Relaxed structures from a DFT study of interstitial Ag in HfO2 (P21/c)

They can include metastable forms and reference structures, such as a clean host or a free molecule. Learned potentials proposed many of the starting structures, and made any amorphous part.

A periodic cell (AgHf48O96, charge -1), relaxed in HSE06:
145
Lattice="-4.2489 10.3633 -5.2169 4.2489 10.3633 5.2169 11.0918 -5.1816 -5.2374" pbc="T T T"
Hf 7.583 5.262 -8.815
O 6.117 6.516 -7.921
O 6.483 3.862 -7.689
O 6.664 9.027 -7.735
O 8.492 0.86 -7.05
O 8.476 6.032 -7.088
O 3.326 6.042 -7.035
O 8.456 11.241 -7.024
Hf 5.082 10.13 -6.755
Hf 5.008 4.975 -6.703
Hf 7.455 2.466 -6.389
Hf 7.305 7.546 -6.333
Hf 2.159 7.557 -6.301
O -1.132 8.472 -6.176
O 9.029 8.627 -6.066
O 9.034 -1.734 -6.042
O 3.871 3.459 -6.012
O 3.924 8.623 -6.045
O 8.926 3.7 -5.717
O 5.792 1.3 -5.4
O 10.844 6.417 -5.359
O 10.817 11.609 -5.363
O 0.702 11.656 -5.402
O 10.846 -3.969 -5.324
O 10.831 1.288 -5.339
O 0.636 6.409 -5.32
O 5.74 6.446 -5.336
O 5.723 11.604 -5.327
O 1.214 9.064 -5.166
O 6.196 3.945 -5.099
O 6.233 9.093 -5.122
O 8.101 1.711 -4.474
O 8.065 6.868 -4.453
Ag -1.114 10.669 -4.468
O 2.961 6.871 -4.432
O 2.949 12.058 -4.425
O 8.02 12.075 -4.426
O -2.364 12.395 -4.279
Hf 9.776 -2.382 -4.153
Hf 4.669 2.796 -4.154
Hf 4.647 7.98 -4.152
Hf 9.769 7.972 -4.158
Hf 9.775 2.841 -4.076
Hf -0.582 8.026 -4.129
Hf 9.717 13.146 -4.145
Hf 4.64 13.159 -4.118
Hf -0.463 13.328 -4.099
Hf 6.909 0.243 -3.766
Hf 11.959 0.247 -3.713
Hf 1.75 5.405 -3.699
Hf 6.879 5.387 -3.696
Hf 11.984 5.4 -3.724
Hf 1.734 10.557 -3.713
Hf 6.863 10.559 -3.698
Hf 11.988 10.566 -3.733
Hf 6.857 15.769 -3.701
O 8.613 -0.869 -3.439
O 3.481 4.305 -3.419
O 3.467 9.478 -3.417
O 8.597 9.491 -3.445
O 3.474 14.669 -3.421
O 8.543 14.672 -3.431
O 8.54 4.264 -3.283
O 5.336 1.31 -2.78
O -2.134 8.716 -2.847
O 10.447 11.698 -2.784
O 10.416 1.333 -2.705
O 0.199 6.52 -2.709
O 5.32 6.514 -2.736
O 10.417 6.509 -2.74
O 5.303 11.684 -2.712
O 0.247 11.825 -2.715
O 5.275 16.879 -2.732
O 5.825 -1.356 -2.563
O 0.68 3.848 -2.484
O 5.784 3.838 -2.497
O 10.901 3.86 -2.487
O 0.651 9.037 -2.48
O 5.784 9.03 -2.509
O 10.902 9.018 -2.524
O 5.771 14.202 -2.488
O 0.666 14.278 -2.488
O 7.644 0.888 -1.855
O 2.527 0.883 -1.781
O 2.511 6.062 -1.812
O 7.619 6.08 -1.803
O 12.73 6.051 -1.828
O 2.498 11.224 -1.81
O 7.628 11.243 -1.828
O 2.483 16.366 -1.844
Hf 4.273 -0.277 -1.592
Hf 9.366 10.181 -1.552
Hf -0.886 4.978 -1.525
Hf 4.227 4.979 -1.548
Hf 9.324 4.974 -1.499
Hf -0.943 10.079 -1.543
Hf 4.202 10.149 -1.533
Hf 4.214 15.332 -1.517
Hf -0.909 15.357 -1.505
Hf 1.321 2.401 -1.058
Hf 6.472 2.371 -1.111
Hf 11.53 2.374 -1.084
Hf 1.316 7.558 -1.089
Hf 6.448 7.58 -1.093
Hf 11.566 7.562 -1.109
Hf 1.321 12.743 -1.09
Hf 6.423 12.725 -1.082
Hf 1.327 17.886 -1.125
O 3.054 3.478 -0.804
O 8.155 3.477 -0.763
O 13.25 3.459 -0.819
O 3.043 8.641 -0.81
O 8.171 8.669 -0.826
O 3.047 13.816 -0.802
O 4.875 6.462 -0.128
O 9.991 6.461 -0.12
O 4.864 11.612 -0.102
O 10.456 3.927 0.117
O 0.214 3.971 0.101
O 5.36 3.959 0.106
O 0.252 9.088 0.126
O 5.355 9.119 0.111
O 10.483 9.13 0.069
O 0.235 14.275 0.111
O 5.35 14.269 0.126
O 0.221 19.412 0.131
O 2.093 17.13 0.674
O 2.053 6.925 0.807
O 7.193 6.926 0.789
O 12.293 6.909 0.79
O 2.066 12.076 0.798
O 7.188 12.068 0.795
Hf 3.783 7.999 1.075
Hf 8.919 7.999 1.054
Hf 3.786 13.164 1.094
Hf 6.027 5.419 1.506
Hf 6.003 10.586 1.535
O 2.644 4.451 1.789
O 2.613 9.499 1.806
O 7.734 9.506 1.77
O 2.609 14.647 1.823
O 4.442 6.547 2.485
O 4.441 11.702 2.516
O 4.922 9.049 2.725
Hf 3.351 10.139 3.705

A periodic cell (AgHf48O96, net moment 1 μB), relaxed in HSE06:
145
Lattice="-4.2489 10.3633 -5.2169 4.2489 10.3633 5.2169 11.0918 -5.1816 -5.2374" pbc="T T T"
Hf 7.766 5.436 -8.967
O 6.208 6.499 -7.943
O 6.673 3.806 -7.725
O 6.635 9.024 -7.727
O 8.75 6.357 -7.292
O 8.448 0.775 -7.03
O 3.372 6.065 -7.028
O 8.477 11.236 -7.045
Hf 5.078 10.153 -6.754
Hf 5.093 4.976 -6.719
Hf 7.298 2.266 -6.348
Hf 2.195 7.566 -6.309
Hf 7.289 7.57 -6.268
O 9.209 3.245 -6.188
O 9.038 -1.744 -6.038
O 3.873 3.465 -6.036
O -1.211 8.643 -6.033
O 3.884 8.677 -6.022
O 8.997 8.69 -5.982
Ag 7.995 4.95 -5.807
O 10.857 -3.926 -5.35
O 10.865 6.448 -5.374
O 0.643 11.627 -5.365
O 5.74 11.636 -5.353
O 5.735 1.222 -5.348
O 10.867 1.223 -5.335
O 0.613 6.444 -5.341
O 5.585 6.492 -5.27
O 10.845 11.618 -5.343
O 6.09 3.861 -5.055
O 1.098 9.117 -5.134
O 6.203 9.132 -5.123
O -2.129 12.029 -4.538
O 8.049 1.725 -4.448
O 2.89 6.945 -4.394
O 2.955 12.1 -4.441
O 8.042 12.103 -4.425
O 7.969 7.034 -4.299
Hf 9.788 2.78 -4.159
Hf -0.461 7.977 -4.152
Hf 4.668 13.186 -4.151
Hf 9.768 -2.38 -4.14
Hf 4.593 2.797 -4.121
Hf 4.648 7.998 -4.13
Hf 9.75 8.003 -4.134
Hf -0.468 13.164 -4.146
Hf 9.769 13.173 -4.143
Hf 1.814 10.584 -3.755
Hf 6.867 0.211 -3.711
Hf 11.984 0.196 -3.707
Hf 1.75 5.408 -3.702
Hf 11.988 5.405 -3.723
Hf 6.872 10.588 -3.706
Hf 11.987 10.554 -3.728
Hf 6.889 15.76 -3.699
Hf 6.772 5.421 -3.592
O 8.588 -0.87 -3.432
O 3.459 4.324 -3.403
O 8.565 4.291 -3.426
O -1.608 9.504 -3.424
O 3.502 9.531 -3.424
O 8.608 9.541 -3.422
O 3.475 14.678 -3.419
O 8.61 14.684 -3.411
O 0.278 11.691 -2.774
O 5.308 1.338 -2.742
O 10.418 1.334 -2.748
O 0.175 6.516 -2.72
O 10.413 6.503 -2.748
O 5.244 6.554 -2.656
O 5.304 11.71 -2.738
O 10.422 11.677 -2.739
O 5.31 16.88 -2.73
O 5.786 -1.331 -2.515
O 0.673 3.847 -2.512
O 10.901 3.842 -2.533
O 5.749 3.865 -2.46
O 0.75 9.014 -2.546
O 5.8 9.04 -2.499
O 10.894 9.01 -2.516
O 0.661 14.206 -2.489
O 5.788 14.22 -2.519
O 2.514 0.88 -1.854
O 7.616 0.886 -1.834
O 2.473 6.039 -1.796
O 7.595 6.043 -1.77
O 12.724 6.046 -1.826
O 2.503 11.226 -1.808
O 7.607 11.231 -1.81
O 2.494 16.407 -1.794
Hf -0.701 10.186 -1.645
Hf 4.218 -0.214 -1.544
Hf -0.883 4.945 -1.523
Hf 4.191 4.976 -1.491
Hf 9.338 4.968 -1.546
Hf 4.217 10.149 -1.528
Hf 9.317 10.133 -1.535
Hf -0.902 15.323 -1.511
Hf 4.226 15.338 -1.537
Hf 1.325 2.366 -1.118
Hf 6.444 2.386 -1.103
Hf 11.558 2.379 -1.105
Hf 1.327 7.545 -1.081
Hf 6.423 7.57 -1.064
Hf 11.555 7.553 -1.1
Hf 6.431 12.742 -1.108
Hf 1.353 12.756 -1.088
Hf 1.317 17.92 -1.083
O 3.031 3.471 -0.803
O 8.162 3.473 -0.816
O 13.277 3.463 -0.817
O 3.051 8.627 -0.811
O 8.156 8.629 -0.813
O 3.059 13.824 -0.813
O 4.861 6.432 -0.081
O 9.99 6.435 -0.127
O 4.859 11.615 -0.124
O 0.249 3.903 0.113
O 5.339 3.922 0.129
O 10.48 3.936 0.087
O 0.266 9.122 0.091
O 5.347 9.098 0.11
O 10.474 9.09 0.098
O 0.251 14.289 0.109
O 5.354 14.298 0.099
O 0.248 19.475 0.112
O 2.066 6.893 0.808
O 7.172 6.911 0.819
O 12.305 6.898 0.791
O 2.074 12.091 0.802
O 7.151 12.074 0.776
O 2.06 17.268 0.815
Hf 3.778 7.98 1.092
Hf 8.905 7.979 1.076
Hf 3.798 13.167 1.075
Hf 6.002 5.396 1.534
Hf 6 10.567 1.509
O 2.6 4.282 1.817
O 2.61 9.494 1.804
O 7.729 9.493 1.784
O 2.622 14.67 1.793
O 4.433 6.516 2.509
O 4.436 11.693 2.489
O 4.917 9.026 2.719
Hf 3.351 10.145 3.692

A periodic cell (AgHf48O96, charge +2, net moment 1 μB), relaxed in HSE06:
145
Lattice="-4.2489 10.3633 -5.2169 4.2489 10.3633 5.2169 11.0918 -5.1816 -5.2374" pbc="T T T"
Hf 7.736 5.378 -8.944
O 6.212 6.525 -7.918
O 6.682 3.86 -7.694
O 6.643 9.044 -7.729
O 8.587 6.117 -7.075
O 8.477 0.863 -7.041
O 3.378 6.057 -7.03
O 8.475 11.223 -7.036
Hf 5.064 10.169 -6.757
Hf 5.076 4.966 -6.735
Hf 7.275 2.329 -6.335
Hf 2.194 7.564 -6.328
Hf 7.251 7.651 -6.32
O 9.098 3.404 -6.131
O -1.193 8.625 -6.055
O 9.028 -1.732 -6.043
O 3.91 3.451 -6.036
O 3.914 8.647 -6.038
O 9.005 8.64 -6.017
O 10.875 6.431 -5.397
O 0.642 11.625 -5.359
O 10.84 -3.941 -5.332
O 10.85 1.248 -5.339
O 5.735 1.253 -5.345
O 0.631 6.438 -5.349
O 5.721 6.445 -5.291
O 5.74 11.629 -5.346
O 10.849 11.618 -5.338
Ag 8.535 5.182 -5.234
O 1.121 9.115 -5.155
O 6.195 3.932 -5.071
O 6.219 9.115 -5.129
O 8.065 1.724 -4.451
O 2.915 6.926 -4.408
O -2.182 12.063 -4.407
O 2.96 12.105 -4.443
O 8.042 12.095 -4.425
O 7.972 6.959 -4.337
Hf 9.758 -2.377 -4.151
Hf -0.439 7.954 -4.189
Hf 9.819 2.713 -4.148
Hf 4.611 2.789 -4.141
Hf 4.627 8.008 -4.146
Hf 9.795 8.034 -4.133
Hf -0.466 13.162 -4.14
Hf 4.675 13.189 -4.149
Hf 9.762 13.167 -4.146
Hf 1.828 10.586 -3.778
Hf 6.869 0.213 -3.715
Hf 12.005 0.194 -3.711
Hf 1.757 5.39 -3.706
Hf 11.994 5.397 -3.733
Hf 6.866 10.59 -3.697
Hf 11.999 10.586 -3.718
Hf 6.886 15.762 -3.705
Hf 6.609 5.401 -3.513
O 8.594 -0.86 -3.432
O 8.483 4.246 -3.393
O 3.491 4.335 -3.411
O -1.58 9.5 -3.447
O 3.522 9.539 -3.448
O 8.592 9.5 -3.427
O 3.483 14.677 -3.423
O 8.616 14.689 -3.418
O 10.388 6.503 -2.774
O 0.252 11.68 -2.784
O 10.427 1.319 -2.739
O 5.315 1.35 -2.742
O 0.183 6.51 -2.727
O 5.303 11.711 -2.729
O 10.419 11.701 -2.73
O 5.318 16.882 -2.736
O 5.19 6.563 -2.649
O 0.789 8.982 -2.581
O 5.795 -1.328 -2.527
O 0.675 3.834 -2.502
O 10.858 3.839 -2.549
O 5.795 9.035 -2.504
O 10.9 9.026 -2.521
O 0.663 14.195 -2.489
O 5.801 14.218 -2.518
O 5.726 3.865 -2.447
O 2.495 0.867 -1.807
O 7.612 0.883 -1.826
O 2.456 6.006 -1.782
O 7.558 6.045 -1.784
O 12.702 6.038 -1.833
O 2.487 11.21 -1.82
O 7.611 11.233 -1.814
O 2.494 16.396 -1.796
Hf -0.631 10.144 -1.718
Hf 4.22 -0.212 -1.547
Hf -0.888 4.955 -1.534
Hf 4.15 4.959 -1.452
Hf 9.334 4.986 -1.524
Hf 9.32 10.141 -1.533
Hf 4.221 10.155 -1.524
Hf -0.891 15.332 -1.515
Hf 4.227 15.333 -1.541
Hf 1.303 2.356 -1.082
Hf 6.444 2.383 -1.091
Hf 11.561 2.377 -1.1
Hf 1.351 7.536 -1.085
Hf 11.557 7.56 -1.105
Hf 6.429 12.741 -1.101
Hf 1.368 12.756 -1.089
Hf 1.324 17.917 -1.091
Hf 6.417 7.591 -1.042
O 3.018 3.44 -0.787
O 8.161 3.482 -0.824
O 13.272 3.457 -0.819
O 3.064 8.619 -0.822
O 8.154 8.637 -0.812
O 3.067 13.818 -0.809
O 4.857 6.43 -0.076
O 9.983 6.443 -0.137
O 4.865 11.616 -0.116
O 0.239 3.916 0.116
O 5.337 3.919 0.128
O 10.479 3.941 0.081
O 0.257 9.1 0.06
O 5.347 9.107 0.119
O 10.47 9.108 0.087
O 0.243 14.292 0.114
O 5.362 14.292 0.102
O 0.245 19.465 0.123
O 2.065 6.897 0.807
O 7.171 6.919 0.824
O 12.296 6.907 0.785
O 2.068 12.094 0.806
O 7.16 12.09 0.796
O 2.073 17.271 0.798
Hf 3.785 7.98 1.097
Hf 8.903 7.991 1.077
Hf 3.798 13.167 1.087
Hf 6.007 5.393 1.533
Hf 6 10.575 1.528
O 2.615 4.299 1.813
O 2.6 9.488 1.8
O 7.733 9.512 1.783
O 2.616 14.675 1.8
O 4.432 6.51 2.514
O 4.426 11.691 2.504
O 4.909 9.026 2.722
Hf 3.341 10.146 3.691

A periodic cell (AgHf48O96, charge +3), relaxed in HSE06:
145
Lattice="-4.2489 10.3633 -5.2169 4.2489 10.3633 5.2169 11.0918 -5.1816 -5.2374" pbc="T T T"
Hf 7.724 5.393 -8.931
O 6.168 6.521 -7.959
O 6.653 3.842 -7.726
O 6.667 9.028 -7.747
O 8.488 11.208 -7.065
O 8.476 0.861 -7.048
O 8.456 6.035 -7.024
O 3.37 6.062 -7.037
Hf 5.097 4.97 -6.754
Hf 5.098 10.147 -6.784
Hf 7.284 2.364 -6.31
Hf 2.228 7.582 -6.307
Hf 7.294 7.559 -6.325
O 9.037 -1.718 -6.052
O 9.01 3.421 -6.046
O 3.898 3.475 -6.033
O -1.206 8.63 -6.032
O 9.037 8.613 -6.028
O 3.917 8.662 -6.021
O 10.864 -3.922 -5.353
O 10.854 1.246 -5.37
O 5.8 11.645 -5.409
O 5.718 1.259 -5.319
O 5.722 6.445 -5.344
O 10.719 6.378 -5.265
O 0.64 6.46 -5.333
O 0.694 11.606 -5.295
O 10.853 11.596 -5.34
O 6.206 3.922 -5.115
O 1.089 9.085 -5.114
O 6.217 9.131 -5.128
O 8.033 1.718 -4.416
O 2.935 6.915 -4.416
O 7.985 6.935 -4.396
O -2.168 12.07 -4.414
O 3.034 12.073 -4.357
O 8.033 12.114 -4.44
Hf 4.968 13.176 -4.337
Hf 9.786 -2.364 -4.158
Hf 9.757 2.791 -4.16
Hf 4.64 2.804 -4.142
Hf -0.499 7.963 -4.14
Hf 4.66 7.985 -4.145
Hf 9.677 7.983 -4.067
Hf -0.478 13.157 -4.12
Hf 9.776 13.168 -4.143
Hf 11.988 0.203 -3.75
Hf 6.869 0.217 -3.686
Hf 1.765 5.398 -3.695
Hf 6.856 5.386 -3.711
Hf 11.972 5.357 -3.675
Hf 1.682 10.452 -3.706
Hf 6.901 10.576 -3.715
Hf 11.972 10.58 -3.684
Hf 6.93 15.804 -3.71
O 3.496 14.637 -3.461
O 8.594 -0.861 -3.42
O 3.474 4.314 -3.414
O 8.598 4.327 -3.446
O -1.641 9.483 -3.411
O 3.458 9.505 -3.398
O 8.583 9.518 -3.402
O 8.614 14.692 -3.444
O 10.441 1.328 -2.77
O 5.329 11.712 -2.781
O 5.304 1.348 -2.706
O 0.193 6.514 -2.734
O 5.301 6.513 -2.721
O 10.413 6.523 -2.704
O 0.179 11.679 -2.663
O 10.403 11.699 -2.721
O 5.303 16.878 -2.719
Ag 2.989 12.954 -2.615
O 5.799 14.229 -2.568
O 5.785 -1.333 -2.496
O 0.674 3.833 -2.525
O 5.789 3.847 -2.491
O 10.906 3.84 -2.547
O 0.675 9.03 -2.512
O 5.793 9.021 -2.512
O 10.878 9.035 -2.481
O 0.649 14.196 -2.45
O 2.504 0.868 -1.817
O 7.617 0.887 -1.766
O 2.496 6.047 -1.807
O 7.615 6.04 -1.818
O 12.721 6.036 -1.805
O 7.599 11.229 -1.806
O 2.483 11.271 -1.77
O 2.521 16.403 -1.833
Hf 9.347 5.006 -1.576
Hf 4.213 -0.216 -1.536
Hf -0.891 4.964 -1.545
Hf 4.207 4.97 -1.528
Hf -0.952 10.104 -1.521
Hf 4.288 10.094 -1.519
Hf 9.331 10.16 -1.5
Hf -0.923 15.332 -1.515
Hf 4.296 15.457 -1.524
Hf 11.642 2.38 -1.184
Hf 1.339 2.378 -1.089
Hf 6.434 2.41 -1.112
Hf 6.454 7.536 -1.097
Hf 1.32 7.553 -1.083
Hf 11.562 7.573 -1.091
Hf 6.456 12.751 -1.111
Hf 1.318 17.924 -1.085
O 13.334 3.429 -0.855
Hf 1.01 12.732 -0.893
O 2.945 13.835 -0.873
O 3.073 3.441 -0.801
O 8.212 3.459 -0.812
O 8.158 8.631 -0.811
O 3.032 8.685 -0.806
O 4.845 11.63 -0.157
O 4.862 6.442 -0.108
O 9.989 6.447 -0.105
O 10.6 3.985 0.014
O 0.26 3.923 0.089
O 5.382 3.915 0.144
O 0.239 9.098 0.092
O 5.365 9.103 0.094
O 10.465 9.117 0.119
O 5.284 14.302 0.064
O 0.256 19.464 0.114
O 0.178 14.263 0.178
O 2.069 6.914 0.797
O 7.195 6.86 0.793
O 12.309 6.942 0.795
O 2.015 12.086 0.798
O 7.154 12.104 0.787
O 2.061 17.247 0.79
Hf 3.773 8.009 1.084
Hf 8.908 7.992 1.07
Hf 3.793 13.134 1.099
Hf 5.939 5.451 1.506
Hf 6.02 10.575 1.515
O 2.628 4.316 1.793
O 2.612 9.505 1.805
O 7.731 9.498 1.793
O 2.61 14.658 1.753
O 4.434 6.524 2.498
O 4.439 11.698 2.478
O 4.926 9.032 2.708
Hf 3.371 10.159 3.697

A periodic cell (AgHf48O96, charge +2, net moment 1 μB), relaxed in HSE06:
145
Lattice="-4.2489 10.3633 -5.2169 4.2489 10.3633 5.2169 11.0918 -5.1816 -5.2374" pbc="T T T"
Hf 7.73 5.394 -8.931
O 6.17 6.518 -7.959
O 6.652 3.845 -7.729
O 6.664 9.025 -7.744
O 8.49 11.209 -7.063
O 8.474 0.865 -7.041
O 8.462 6.036 -7.026
O 3.371 6.06 -7.037
Hf 5.092 4.969 -6.756
Hf 5.095 10.145 -6.785
Hf 7.288 2.371 -6.314
Hf 2.217 7.578 -6.31
Hf 7.297 7.557 -6.323
O 9.034 -1.724 -6.046
O 9.016 3.43 -6.049
O 3.902 3.47 -6.036
O -1.204 8.633 -6.031
O 9.032 8.619 -6.028
O 3.915 8.659 -6.026
O 10.862 -3.923 -5.353
O 10.854 1.249 -5.366
O 5.798 11.642 -5.409
O 5.723 1.26 -5.327
O 5.725 6.441 -5.346
O 10.738 6.386 -5.272
O 0.635 6.454 -5.338
O 0.666 11.607 -5.303
O 10.856 11.599 -5.344
O 6.209 3.923 -5.117
O 1.095 9.091 -5.112
O 6.215 9.127 -5.127
O 3.039 12.017 -4.458
O 8.037 1.723 -4.424
O 2.935 6.911 -4.42
O 7.99 6.934 -4.399
O -2.172 12.075 -4.414
O 8.039 12.107 -4.443
Hf 4.914 13.178 -4.34
Hf 9.783 -2.371 -4.157
Hf 9.76 2.795 -4.162
Hf 4.641 2.804 -4.144
Hf -0.487 7.967 -4.14
Hf 4.658 7.988 -4.145
Hf 9.687 7.986 -4.078
Hf -0.468 13.158 -4.12
Hf 9.774 13.169 -4.148
Hf 6.872 0.217 -3.698
Hf 11.99 0.202 -3.744
Hf 1.767 5.396 -3.699
Hf 6.855 5.387 -3.709
Hf 11.976 5.358 -3.678
Hf 1.704 10.482 -3.702
Hf 6.89 10.579 -3.714
Hf 11.976 10.581 -3.686
Hf 6.912 15.796 -3.708
O 8.603 4.337 -3.455
O 3.551 14.733 -3.515
O 8.597 -0.866 -3.43
O 3.478 4.312 -3.417
O -1.641 9.484 -3.413
O 3.46 9.493 -3.399
O 8.581 9.517 -3.408
O 8.609 14.69 -3.445
O 10.442 1.328 -2.77
O 5.321 11.711 -2.782
O 5.304 1.345 -2.713
O 0.194 6.508 -2.734
O 5.3 6.516 -2.725
O 10.414 6.523 -2.707
O 0.174 11.686 -2.673
O 10.407 11.701 -2.727
O 5.309 16.89 -2.717
Ag 2.99 12.954 -2.617
O 5.805 14.222 -2.56
O 5.786 -1.327 -2.499
O 0.675 3.837 -2.52
O 5.79 3.847 -2.497
O 10.906 3.839 -2.547
O 0.67 9.018 -2.516
O 5.788 9.027 -2.512
O 10.878 9.035 -2.484
O 0.659 14.197 -2.451
O 2.502 0.869 -1.816
O 7.625 0.88 -1.812
O 2.497 6.038 -1.808
O 7.611 6.043 -1.814
O 12.717 6.026 -1.799
O 7.602 11.234 -1.813
O 2.519 16.414 -1.834
O 2.428 11.175 -1.719
Hf 9.344 5.005 -1.576
Hf 4.213 -0.215 -1.534
Hf -0.893 4.964 -1.536
Hf 4.215 4.964 -1.528
Hf -0.933 10.112 -1.526
Hf 4.249 10.102 -1.515
Hf 9.33 10.16 -1.509
Hf -0.911 15.329 -1.519
Hf 4.276 15.426 -1.532
Hf 11.633 2.377 -1.176
Hf 1.338 2.377 -1.09
Hf 6.442 2.383 -1.112
Hf 1.324 7.548 -1.088
Hf 6.447 7.551 -1.101
Hf 11.56 7.568 -1.091
Hf 6.447 12.75 -1.114
Hf 1.321 17.92 -1.089
O 13.33 3.429 -0.855
O 8.211 3.45 -0.85
Hf 1.065 12.73 -0.894
O 3.069 3.445 -0.801
O 3.051 8.635 -0.81
O 8.16 8.638 -0.818
O 2.941 13.891 -0.776
O 4.843 11.636 -0.156
O 4.872 6.434 -0.112
O 9.983 6.447 -0.108
O 10.582 3.977 0.018
O 0.256 3.922 0.093
O 5.385 3.909 0.139
O 0.245 9.097 0.091
O 5.357 9.11 0.096
O 10.466 9.114 0.112
O 5.313 14.3 0.07
O 0.254 19.466 0.113
O 0.181 14.266 0.175
O 2.068 6.907 0.801
O 7.177 6.91 0.794
O 12.304 6.933 0.796
O 2.017 12.094 0.834
O 7.159 12.1 0.785
O 2.064 17.249 0.793
Hf 3.781 7.993 1.085
Hf 8.904 7.996 1.072
Hf 3.786 13.161 1.095
Hf 5.979 5.442 1.499
Hf 6.013 10.58 1.512
O 2.626 4.311 1.797
O 2.617 9.501 1.798
O 7.731 9.507 1.791
O 2.603 14.664 1.795
O 4.44 6.517 2.495
O 4.438 11.697 2.48
O 4.928 9.029 2.709
Hf 3.373 10.158 3.693

A periodic cell (AgHf48O96, charge +1), relaxed in HSE06:
145
Lattice="-4.2489 10.3633 -5.2169 4.2489 10.3633 5.2169 11.0918 -5.1816 -5.2374" pbc="T T T"
Hf 7.753 5.423 -8.965
O 6.204 6.511 -7.93
O 6.675 3.833 -7.696
O 6.637 9.044 -7.733
O 8.655 6.279 -7.201
O 8.478 11.24 -7.054
O 8.447 0.761 -7.037
O 3.363 6.06 -7.034
Hf 5.068 10.171 -6.763
Hf 5.053 4.971 -6.741
Hf 7.314 2.255 -6.369
Hf 2.186 7.571 -6.316
Hf 7.279 7.636 -6.313
O 9.216 3.228 -6.208
O 9.039 -1.748 -6.046
O 3.892 3.459 -6.034
O -1.205 8.639 -6.033
O 3.902 8.66 -6.038
O 8.989 8.695 -5.995
Ag 8.016 4.924 -5.692
O 5.738 1.243 -5.357
O 10.866 6.441 -5.381
O 0.64 11.626 -5.359
O 5.74 11.634 -5.353
O 10.85 -3.931 -5.345
O 10.866 1.225 -5.338
O 0.621 6.445 -5.34
O 5.701 6.465 -5.305
O 10.849 11.616 -5.348
O 6.149 3.937 -5.065
O 1.107 9.113 -5.136
O 6.212 9.127 -5.129
O 8.046 1.733 -4.456
O -2.152 12.052 -4.486
O 2.921 6.922 -4.416
O 8.006 6.924 -4.387
O 2.954 12.099 -4.441
O 8.05 12.088 -4.433
Hf 9.758 -2.378 -4.151
Hf 9.789 2.772 -4.162
Hf -0.463 7.976 -4.153
Hf 4.665 13.187 -4.151
Hf 4.614 2.803 -4.137
Hf 4.641 8.004 -4.149
Hf 9.757 7.99 -4.147
Hf -0.464 13.167 -4.143
Hf 9.768 13.169 -4.148
Hf 1.806 10.585 -3.754
Hf 6.864 0.216 -3.717
Hf 11.99 0.205 -3.718
Hf 1.754 5.402 -3.707
Hf 11.989 5.404 -3.725
Hf 11.992 10.547 -3.738
Hf 6.871 10.589 -3.704
Hf 6.875 15.762 -3.711
Hf 6.741 5.441 -3.518
O 8.589 -0.859 -3.44
O 3.475 4.325 -3.408
O 8.542 4.293 -3.424
O -1.606 9.517 -3.429
O 3.504 9.523 -3.439
O 8.581 9.489 -3.416
O 3.48 14.682 -3.421
O 8.606 14.683 -3.419
O 10.416 1.336 -2.751
O 10.408 6.503 -2.753
O 0.251 11.687 -2.767
O 5.309 1.353 -2.745
O 0.18 6.513 -2.724
O 5.238 6.565 -2.659
O 5.305 11.71 -2.736
O 10.425 11.679 -2.75
O 5.31 16.884 -2.732
O 5.79 -1.324 -2.519
O 0.68 3.843 -2.511
O 10.89 3.842 -2.536
O 5.752 3.877 -2.456
O 0.749 9.013 -2.548
O 5.793 9.042 -2.503
O 10.89 9.009 -2.528
O 0.663 14.205 -2.493
O 5.794 14.219 -2.519
O 2.507 0.877 -1.832
O 7.611 0.888 -1.835
O 2.473 6.038 -1.801
O 12.717 6.043 -1.828
O 7.595 6.067 -1.762
O 2.499 11.224 -1.82
O 7.616 11.239 -1.821
O 2.492 16.402 -1.79
Hf -0.705 10.168 -1.639
Hf 4.217 -0.212 -1.541
Hf -0.876 4.942 -1.529
Hf 4.173 4.971 -1.481
Hf 9.346 4.967 -1.545
Hf 9.319 10.13 -1.542
Hf 4.214 10.152 -1.532
Hf -0.896 15.334 -1.522
Hf 4.225 15.336 -1.536
Hf 1.318 2.365 -1.104
Hf 6.442 2.388 -1.096
Hf 11.56 2.377 -1.108
Hf 1.328 7.546 -1.085
Hf 11.554 7.555 -1.107
Hf 6.429 12.738 -1.107
Hf 1.354 12.753 -1.092
Hf 1.321 17.921 -1.085
Hf 6.413 7.596 -1.043
O 3.028 3.463 -0.8
O 8.158 3.48 -0.817
O 13.275 3.46 -0.817
O 3.052 8.63 -0.815
O 8.147 8.645 -0.801
O 3.063 13.819 -0.817
O 4.861 6.434 -0.084
O 9.985 6.438 -0.131
O 4.869 11.615 -0.124
O 0.245 3.905 0.111
O 5.34 3.924 0.126
O 10.479 3.936 0.083
O 0.259 9.118 0.089
O 5.346 9.106 0.115
O 10.471 9.101 0.089
O 0.24 14.278 0.104
O 5.36 14.295 0.097
O 0.243 19.471 0.12
O 2.069 6.897 0.801
O 7.168 6.923 0.827
O 12.297 6.902 0.789
O 2.075 12.088 0.797
O 7.167 12.085 0.786
O 2.058 17.272 0.819
Hf 3.778 7.984 1.093
Hf 8.903 7.988 1.077
Hf 3.8 13.164 1.074
Hf 6.005 5.398 1.533
Hf 6.005 10.576 1.518
O 2.602 4.289 1.813
O 2.606 9.492 1.804
O 7.731 9.502 1.79
O 2.628 14.669 1.785
O 4.434 6.517 2.507
O 4.435 11.693 2.493
O 4.916 9.029 2.722
Hf 3.347 10.146 3.691
